Relaxed point defects in Mo7Li5N12 (C2/m)

Each is one defect in a periodic cell, named by the atoms that it adds and removes. Nearby atoms may have rearranged, and its site needn't be the most stable one. Unless it was free, the lattice is the bulk crystal's, which may come from another functional.

One N vacancy (Li20Mo28N47, net moment 4 μB), relaxed in r2SCAN:
95
Lattice="4.9887 -8.6406 0 0 17.2812 0 -1.6616 0 10.5519" pbc="T T T"
Mo 2.495 -4.324 0.007
Mo 0.013 0.02 0.02
Mo 4.983 -0.001 0.006
Li 0.002 5.76 0.003
Li 4.982 5.77 0.008
Li 2.505 7.2 0.008
Li -0.001 11.522 0.001
N 3.302 -5.707 1.332
N 3.384 0.007 1.331
N 3.305 2.921 1.335
N 0.876 4.323 1.337
N 3.287 -2.921 1.358
N 0.788 -1.393 1.355
N 0.802 1.389 1.4
N 3.293 5.706 1.363
N 0.803 7.245 1.357
N 3.387 8.627 1.355
N 0.814 10.028 1.358
N 0.883 12.958 1.357
Mo 2.48 -1.432 2.635
Mo 2.529 1.432 2.632
Mo -0.025 2.906 2.633
Mo 2.507 10.074 2.634
Mo 2.488 -4.314 2.724
Mo -0.022 -0.036 2.731
Mo 2.481 4.299 2.703
Mo -0.01 5.763 2.655
Mo 2.486 7.184 2.661
Mo 0.007 8.639 2.724
Mo 0.007 11.514 2.654
Mo -0.012 14.385 2.661
N 3.378 -5.788 3.866
N 3.324 -2.863 3.887
N 0.824 -1.426 3.881
N 3.272 0.033 3.866
N 3.297 2.828 3.87
N 0.8 4.27 3.871
N 3.321 5.754 3.89
N 0.83 7.184 3.887
N 3.342 8.643 3.882
N 0.845 10.088 3.887
N 0.816 12.951 3.888
Li 1.672 -2.894 5.281
Li -0.828 4.319 5.279
Li 1.672 5.793 5.282
Li -0.813 7.159 5.282
Li 4.151 7.178 5.287
Li 1.638 8.632 5.282
Li -0.831 10.095 5.281
Li 1.631 11.507 5.28
Li -0.818 12.978 5.281
Li 4 -7.181 5.364
Li 1.738 -0.143 5.364
Li 1.748 2.996 5.361
N 2.51 -4.32 6.675
N 2.499 -1.463 6.675
N 0.018 0.005 6.666
N 2.489 1.452 6.666
N 0.001 2.867 6.661
N 2.517 4.332 6.674
N -0.001 5.773 6.677
N 2.491 7.192 6.68
N 0.018 8.639 6.678
N 2.477 10.092 6.675
N -0.006 11.511 6.677
N -0.004 14.415 6.679
Mo 3.332 0 7.835
Mo 0.833 4.322 7.832
Mo 3.328 8.642 7.836
Mo 0.832 12.963 7.836
Mo 3.326 -5.758 7.898
Mo 3.328 -2.881 7.907
Mo 0.833 -1.44 7.903
Mo 0.833 1.441 7.891
Mo 3.329 2.881 7.904
Mo 3.327 5.764 7.911
Mo 0.836 7.201 7.909
Mo 0.831 10.082 7.907
N 2.44 -4.321 9.203
N 2.527 -1.392 9.202
N -0.05 0.004 9.199
N 2.525 1.393 9.198
N 0.027 2.924 9.193
N 2.438 4.324 9.203
N 0.034 5.71 9.206
N 2.53 7.259 9.209
N -0.055 8.642 9.206
N 2.524 10.036 9.203
N 0.026 11.573 9.204
N 0.031 14.355 9.205
Li 0.835 -1.446 10.538
Li 0.835 1.444 10.537
Li -1.66 2.884 10.54
Mo 0.829 4.313 10.546
Li 0.826 10.08 10.54
